Relaxed point defects in C9Hf5W2Ta2 (P-3m1)

Each is one defect in a periodic cell, named by the atoms that it adds and removes. Nearby atoms may have rearranged, and its site needn't be the most stable one. Unless it was free, the lattice is the bulk crystal's, which may come from another functional.

Cu in place of one Hf atom (C63CuHf34Ta14W14), relaxed in r2SCAN:
126
Lattice="-7.9436 -2.7518 0 14.2985 -2.7518 0 15.8872 5.5035 23.7908" pbc="T T T"
Hf 0 -3.668 1.374
Hf 3.177 -3.669 1.374
Hf 6.355 -3.669 1.382
Hf 9.531 -3.669 1.37
Hf -1.588 -0.917 1.37
Hf 1.589 -0.918 1.374
Hf 4.766 -0.918 1.37
C 7.949 -4.589 2.725
C -3.177 -1.835 2.71
C 0.003 -1.824 2.72
C 3.185 -1.842 2.72
C 6.355 -1.829 2.725
C 9.522 -1.837 2.72
C 12.705 -1.838 2.725
W 11.105 -2.76 3.949
W 3.192 -0.01 3.949
W 6.356 0.018 3.949
W 1.589 -2.752 3.969
W 4.775 -2.759 3.984
W 7.933 -2.755 3.984
W 14.301 -2.741 3.984
C 0.002 -1.829 5.225
C 3.181 -1.839 5.225
C 6.357 -1.844 5.205
C 9.527 -1.835 5.225
C 12.717 -1.828 5.205
C 15.878 -1.831 5.205
C 4.766 0.917 5.226
Hf 9.485 -3.678 6.552
Hf 4.798 -0.954 6.552
Hf 7.918 -0.958 6.556
Hf -1.573 -0.872 6.552
Hf 1.566 -0.875 6.556
Hf 11.169 -0.919 6.556
Cu 14.299 -0.917 7.156
C 11.132 -2.748 7.95
C 3.169 0.008 7.95
C 6.353 -0.012 7.95
C 7.994 -2.726 8.009
C -0.003 -0.057 8.009
C 9.532 0 7.963
C 12.662 0.031 8.009
Ta 6.35 -1.848 9.247
Ta 12.723 -1.832 9.247
Ta 15.878 -1.824 9.247
Ta 9.544 -1.831 9.254
Ta 4.766 0.917 9.257
Ta 7.941 0.905 9.254
Ta 11.112 0.926 9.254
C 4.764 -0.913 10.511
C 7.943 -0.913 10.511
C 11.118 -0.919 10.511
C 14.299 -0.917 10.508
C 17.481 -0.918 10.511
C 6.352 1.831 10.511
C 9.536 1.833 10.511
Hf 3.176 0.002 11.9
Hf 6.354 -0.003 11.9
Hf 9.532 0 11.916
Hf 12.712 0.006 11.894
Hf 15.891 -0.005 11.894
Hf 19.068 0 11.9
Hf 22.236 -0.001 11.894
C 12.71 -1.832 13.272
C 15.885 -1.836 13.272
C 4.766 0.917 13.268
C 7.943 0.916 13.269
C 11.121 0.919 13.269
C 14.301 0.916 13.272
C 17.477 0.917 13.269
Ta 11.125 -0.922 14.519
Ta 14.299 -0.917 14.511
Ta 17.479 -0.91 14.519
Ta 6.359 1.828 14.519
Ta 9.535 1.84 14.519
Ta 12.702 1.834 14.519
Ta 15.881 1.834 14.519
C 9.532 0 15.828
C 12.709 -0.001 15.831
C 15.887 0.001 15.831
C 19.063 0.001 15.831
C 11.121 2.75 15.831
C 7.944 2.751 15.831
C 14.3 2.753 15.831
Hf 7.943 0.917 17.197
Hf 11.121 0.918 17.197
Hf 14.298 0.917 17.191
Hf 17.476 0.917 17.197
Hf 20.654 0.917 17.191
Hf 23.831 0.918 17.191
Hf 12.71 3.669 17.19
C 17.476 -0.917 18.555
C 6.355 1.835 18.555
C 9.532 1.835 18.555
C 12.71 1.834 18.555
C 15.887 1.834 18.555
C 19.066 1.834 18.555
C 22.242 1.835 18.555
W 15.887 0 19.811
W 19.065 0 19.81
W 7.944 2.752 19.811
W 11.121 2.752 19.81
W 14.299 2.752 19.81
W 17.476 2.752 19.81
W 20.654 2.751 19.811
C 9.533 1.835 21.064
C 12.709 1.834 21.063
C 15.887 1.835 21.064
C 19.065 1.834 21.064
C 22.242 1.835 21.064
C 25.419 1.835 21.063
C 14.299 4.586 21.063
Hf 17.476 0.917 22.431
Hf 20.654 0.918 22.432
Hf 23.83 0.917 22.432
Hf 12.71 3.669 22.428
Hf 15.887 3.669 22.431
Hf 19.065 3.669 22.431
Hf 22.242 3.668 22.432
C 7.945 2.752 23.787
C 11.121 2.752 23.784
C 14.298 2.752 23.784
C 17.476 2.752 23.786
C 20.653 2.751 23.787
C 23.83 2.752 23.787
C 27.008 2.752 23.784

Cu in place of one Ta atom (C63CuHf35Ta13W14), relaxed in r2SCAN:
126
Lattice="-7.9436 -2.7518 0 14.2985 -2.7518 0 15.8872 5.5035 23.7908" pbc="T T T"
C -4.766 -2.752 0.005
C -1.589 -2.752 0.004
C 1.589 -2.752 0.004
C 4.766 -2.752 0.004
C 7.943 -2.752 0.005
C 11.121 -2.752 0.004
C 0 0 0.005
Hf 0.001 -3.669 1.374
Hf 3.178 -3.669 1.373
Hf 6.355 -3.669 1.376
Hf 9.532 -3.669 1.376
Hf -1.589 -0.917 1.374
Hf 1.589 -0.917 1.376
Hf 4.767 -0.917 1.374
C 7.944 -4.586 2.733
C -3.178 -1.834 2.729
C 0.002 -1.834 2.73
C 3.18 -1.836 2.729
C 6.355 -1.836 2.73
C 9.532 -1.831 2.729
C 12.709 -1.836 2.729
W 4.768 -2.754 3.979
W 7.945 -2.751 3.982
W 1.592 -2.75 3.979
W 11.12 -2.749 3.975
W 14.298 -2.75 3.984
W 3.176 -0.003 3.982
W 6.356 -0.001 3.971
C 0.004 -1.825 5.234
C 3.175 -1.835 5.238
C 6.363 -1.844 5.234
C 9.535 -1.832 5.235
C 12.711 -1.832 5.237
C 15.887 -1.835 5.243
C 4.756 0.914 5.229
Hf 9.522 -3.671 6.614
Hf -1.61 -0.926 6.574
Hf 1.589 -0.898 6.642
Hf 4.782 -0.931 6.584
Hf 7.948 -0.897 6.585
Hf 11.124 -0.915 6.609
Hf 14.313 -0.933 6.641
C 7.942 -2.671 7.932
C -0.073 -0.042 7.944
C 3.246 -0.043 7.93
C 11.105 -2.755 7.962
C 6.355 0.001 7.956
C 9.54 0.017 7.968
C 12.722 -0.014 7.967
Cu 16.216 -1.646 9.082
Ta 6.371 -1.874 9.27
Ta 9.519 -1.859 9.279
Ta 12.759 -1.831 9.278
Ta 4.74 0.914 9.26
Ta 7.964 0.959 9.266
Ta 11.09 0.951 9.286
C 4.756 -0.908 10.51
C 7.94 -0.933 10.511
C 11.119 -0.915 10.516
C 14.232 -0.882 10.539
C 17.54 -0.883 10.546
C 6.366 1.836 10.509
C 9.523 1.761 10.54
Hf 0.022 0.006 11.864
Hf 3.156 0.013 11.868
Hf 6.355 -0.001 11.889
Hf 9.524 -0.038 11.922
Hf 12.679 0.024 11.922
Hf 15.876 -0.025 11.868
Hf 19.096 0.01 11.911
C 12.711 -1.838 13.271
C 15.885 -1.835 13.257
C 4.765 0.915 13.272
C 7.94 0.914 13.274
C 11.116 0.922 13.273
C 14.296 0.918 13.272
C 17.47 0.91 13.273
Ta 11.12 -0.919 14.542
Ta 14.298 -0.921 14.509
Ta 17.472 -0.916 14.508
Ta 6.364 1.836 14.519
Ta 9.534 1.834 14.509
Ta 12.702 1.842 14.522
Ta 15.877 1.825 14.521
C 9.53 -0.003 15.836
C 12.705 0 15.836
C 15.889 -0.001 15.834
C 19.065 -0.001 15.836
C 22.238 0.002 15.833
C 11.117 2.747 15.834
C 14.297 2.751 15.832
Hf 7.943 0.916 17.186
Hf 11.12 0.917 17.194
Hf 14.296 0.915 17.187
Hf 17.473 0.916 17.193
Hf 20.652 0.915 17.193
Hf 23.829 0.916 17.185
Hf 12.708 3.669 17.186
C 17.474 -0.919 18.56
C 6.354 1.832 18.561
C 9.53 1.835 18.56
C 12.71 1.835 18.561
C 15.884 1.835 18.561
C 19.063 1.833 18.561
C 22.242 1.834 18.56
W 15.886 -0.001 19.819
W 19.064 -0.002 19.819
W 7.943 2.751 19.819
W 11.12 2.752 19.819
W 14.298 2.751 19.82
W 17.474 2.752 19.819
W 20.653 2.752 19.819
C 9.532 1.835 21.07
C 12.709 1.835 21.07
C 15.886 1.834 21.07
C 19.064 1.834 21.068
C 22.242 1.834 21.07
C 25.419 1.834 21.07
C 14.298 4.586 21.07
Hf 17.476 0.917 22.429
Hf 20.653 0.917 22.429
Hf 23.831 0.917 22.431
Hf 12.71 3.669 22.429
Hf 15.887 3.669 22.43
Hf 19.065 3.669 22.429
Hf 22.242 3.669 22.43

Cu in place of one W atom (C63CuHf35Ta14W13), relaxed in r2SCAN:
126
Lattice="-7.9436 -2.7518 0 14.2985 -2.7518 0 15.8872 5.5035 23.7908" pbc="T T T"
C 7.944 -2.754 0.011
C -4.768 -2.745 0.008
C -1.588 -2.749 0.011
C 4.762 -2.746 0.008
C 11.121 -2.747 0.005
C 14.296 -2.746 0.029
Hf -0.012 -3.68 1.355
Hf 6.327 -3.685 1.439
Hf 9.543 -3.659 1.359
Hf 3.154 -3.647 1.363
Hf -1.586 -0.882 1.439
Hf 1.582 -0.908 1.409
Hf 4.77 -0.912 1.369
C -3.156 -1.824 2.729
C 3.176 -1.829 2.729
C 6.356 -1.849 2.73
C 9.53 -1.835 2.702
C 12.643 -1.793 2.732
C 8.006 -4.568 2.761
C 0.016 -1.893 2.763
W 1.616 -2.822 3.98
W 4.737 -2.748 3.979
W 7.977 -2.716 3.977
W 11.101 -2.73 3.978
Cu 0.517 -0.294 3.966
W 6.347 -0.053 3.98
W 3.261 0.017 3.982
C 0.014 -1.887 5.21
C 6.356 -1.852 5.228
C 3.173 -1.827 5.233
C 12.637 -1.791 5.249
C 15.944 -1.82 5.209
C 4.79 0.927 5.23
C 9.53 -1.837 5.253
Hf -1.583 -0.884 6.519
Hf 1.576 -0.905 6.545
Hf 14.27 -0.936 6.519
Hf 9.548 -3.661 6.599
Hf 4.77 -0.914 6.592
Hf 7.934 -0.934 6.601
Hf 11.094 -0.893 6.6
C 14.297 -2.748 7.942
C 7.939 -2.757 7.954
C 11.119 -2.745 7.96
C 3.177 0.003 7.955
C 6.356 0.006 7.952
C 9.518 0.011 7.971
C 12.705 0.004 7.956
Ta 6.357 -1.849 9.247
Ta 12.706 -1.831 9.245
Ta 15.885 -1.829 9.247
Ta 4.78 0.92 9.25
Ta 7.939 0.919 9.247
Ta 9.534 -1.833 9.263
Ta 11.114 0.927 9.253
C 4.762 -0.912 10.508
C 7.939 -0.912 10.508
C 11.119 -0.914 10.508
C 14.295 -0.916 10.505
C 17.471 -0.915 10.506
C 6.352 1.838 10.504
C 9.528 1.84 10.505
Hf 14.295 -2.747 11.886
Hf 3.176 0.004 11.89
Hf 6.352 0.002 11.891
Hf 9.529 0.005 11.895
Hf 12.708 0.004 11.887
Hf 15.883 0.003 11.896
Hf 19.061 0.003 11.898
C 12.706 -1.829 13.27
C 15.885 -1.832 13.268
C 4.763 0.921 13.268
C 7.939 0.922 13.271
C 11.118 0.921 13.27
C 14.296 0.92 13.268
C 17.473 0.921 13.269
Ta 11.117 -0.912 14.519
Ta 14.291 -0.912 14.519
Ta 17.473 -0.915 14.52
Ta 6.353 1.837 14.519
Ta 9.527 1.844 14.519
Ta 12.706 1.839 14.519
Ta 15.885 1.838 14.52
C 9.529 0.003 15.832
C 12.705 0.004 15.833
C 15.884 0.005 15.832
C 19.06 0.005 15.832
C 22.239 0.004 15.834
C 11.117 2.756 15.833
C 14.295 2.756 15.833
Hf 7.94 0.922 17.198
Hf 11.118 0.921 17.197
Hf 14.295 0.922 17.198
Hf 17.473 0.921 17.199
Hf 20.651 0.922 17.197
Hf 23.827 0.92 17.198
Hf 12.706 3.673 17.199
C 17.473 -0.913 18.562
C 6.352 1.839 18.563
C 9.529 1.839 18.563
C 12.706 1.839 18.563
C 15.884 1.838 18.563
C 19.061 1.839 18.563
C 22.239 1.839 18.563
W 15.884 0.004 19.819
W 19.061 0.005 19.819
W 22.238 0.005 19.822
W 11.117 2.756 19.819
W 14.295 2.757 19.82
W 17.472 2.756 19.818
W 20.651 2.756 19.821
C 9.527 1.841 21.074
C 12.707 1.84 21.073
C 15.882 1.841 21.072
C 19.063 1.838 21.073
C 22.239 1.838 21.076
C 25.414 1.837 21.072
C 14.294 4.593 21.075
Hf 17.473 0.923 22.433
Hf 12.71 3.677 22.443
Hf 19.059 3.675 22.441
Hf 22.237 3.67 22.443
Hf 20.653 0.923 22.453
Hf 23.826 0.92 22.452
Hf 15.88 3.677 22.451
C 17.461 2.763 23.785

Cu in place of one C atom (C62CuHf35Ta14W14), relaxed in r2SCAN:
126
Lattice="-7.9436 -2.7518 0 14.2985 -2.7518 0 15.8872 5.5035 23.7908" pbc="T T T"
Hf 0.006 -3.657 1.343
Hf -1.598 -0.918 1.343
Hf 4.775 -0.925 1.343
Hf 3.179 -3.668 1.351
Hf 6.367 -3.676 1.391
Hf 9.522 -3.673 1.391
Hf 1.592 -0.903 1.391
C -0.012 -1.859 2.684
C 3.208 -1.868 2.697
C -3.147 -1.832 2.684
C 6.342 -1.809 2.684
C 9.55 -1.792 2.697
C 12.668 -1.841 2.697
C 7.946 -4.585 2.891
W 7.943 -2.523 3.926
W -0.194 -0.115 3.926
W 3.377 -0.111 3.926
W 4.773 -2.78 3.969
W 1.614 -2.732 3.969
W 11.095 -2.74 3.969
W 6.357 0.001 3.955
Cu 15.889 -1.834 5.05
C -0.02 -1.852 5.232
C 3.209 -1.854 5.226
C 6.351 -1.805 5.232
C 9.537 -1.797 5.226
C 12.679 -1.849 5.226
C 4.796 0.909 5.233
Hf -1.57 -0.914 6.582
Hf 4.758 -0.902 6.582
Hf 7.939 -0.932 6.582
Hf 11.123 -0.916 6.585
Hf 9.592 -3.639 6.668
Hf 1.587 -0.98 6.668
Hf 14.247 -0.881 6.668
C 7.942 -2.745 7.982
C 11.134 -2.748 7.978
C -0.001 -0.005 7.982
C 3.186 0.002 7.982
C 6.357 0.001 7.981
C 9.531 -0.01 7.979
C 12.704 0.009 7.979
Ta 6.37 -1.836 9.274
Ta 9.522 -1.823 9.271
Ta 12.709 -1.849 9.271
Ta 15.889 -1.833 9.269
Ta 4.759 0.909 9.274
Ta 7.942 0.931 9.274
Ta 11.138 0.923 9.271
C 4.77 -0.916 10.529
C 7.945 -0.914 10.529
C 11.123 -0.916 10.532
C 14.301 -0.915 10.525
C 17.479 -0.917 10.526
C 6.356 1.834 10.529
C 9.533 1.836 10.525
Hf 3.177 0.001 11.914
Hf 6.357 0.001 11.9
Hf 9.535 -0.001 11.908
Hf 12.71 0.002 11.908
Hf 15.89 -0.001 11.913
Hf 19.068 0.002 11.908
Hf 22.245 0.003 11.913
C 12.71 -1.834 13.277
C 15.889 -1.833 13.28
C 4.769 0.919 13.281
C 7.946 0.917 13.281
C 11.124 0.917 13.277
C 14.299 0.919 13.281
C 17.478 0.92 13.277
Ta 11.123 -0.916 14.53
Ta 14.301 -0.922 14.526
Ta 17.473 -0.913 14.527
Ta 6.359 1.832 14.529
Ta 9.539 1.839 14.527
Ta 12.714 1.839 14.529
Ta 15.886 1.836 14.529
C 9.536 0 15.836
C 12.71 0 15.836
C 15.89 0.001 15.837
C 19.067 0.003 15.836
C 22.244 0.002 15.837
C 11.123 2.752 15.837
C 14.301 2.753 15.837
Hf 7.946 0.918 17.197
Hf 11.124 0.919 17.201
Hf 14.301 0.918 17.197
Hf 17.477 0.919 17.201
Hf 20.656 0.918 17.201
Hf 23.833 0.918 17.197
Hf 12.712 3.67 17.197
C 17.478 -0.916 18.558
C 6.357 1.836 18.557
C 9.534 1.836 18.558
C 12.712 1.836 18.557
C 15.889 1.835 18.557
C 19.067 1.836 18.556
C 22.244 1.836 18.558
W 15.889 0.001 19.811
W 19.067 0.003 19.81
W 7.946 2.753 19.811
W 11.123 2.753 19.811
W 14.301 2.753 19.809
W 17.48 2.752 19.811
W 20.654 2.752 19.81
C 9.537 1.837 21.063
C 12.711 1.834 21.061
C 15.89 1.836 21.061
C 19.067 1.836 21.065
C 22.244 1.833 21.063
C 25.419 1.837 21.063
C 14.3 4.588 21.061
Hf 17.478 0.918 22.431
Hf 20.656 0.919 22.431
Hf 23.833 0.918 22.437
Hf 12.709 3.67 22.425
Hf 15.891 3.673 22.425
Hf 19.066 3.67 22.431
Hf 22.245 3.667 22.425
C 20.664 2.748 23.777
C 23.832 2.745 23.788
C 27.002 2.747 23.777
C 7.953 2.755 23.787
C 11.117 2.758 23.788
C 14.3 2.753 23.762
C 17.477 2.763 23.777
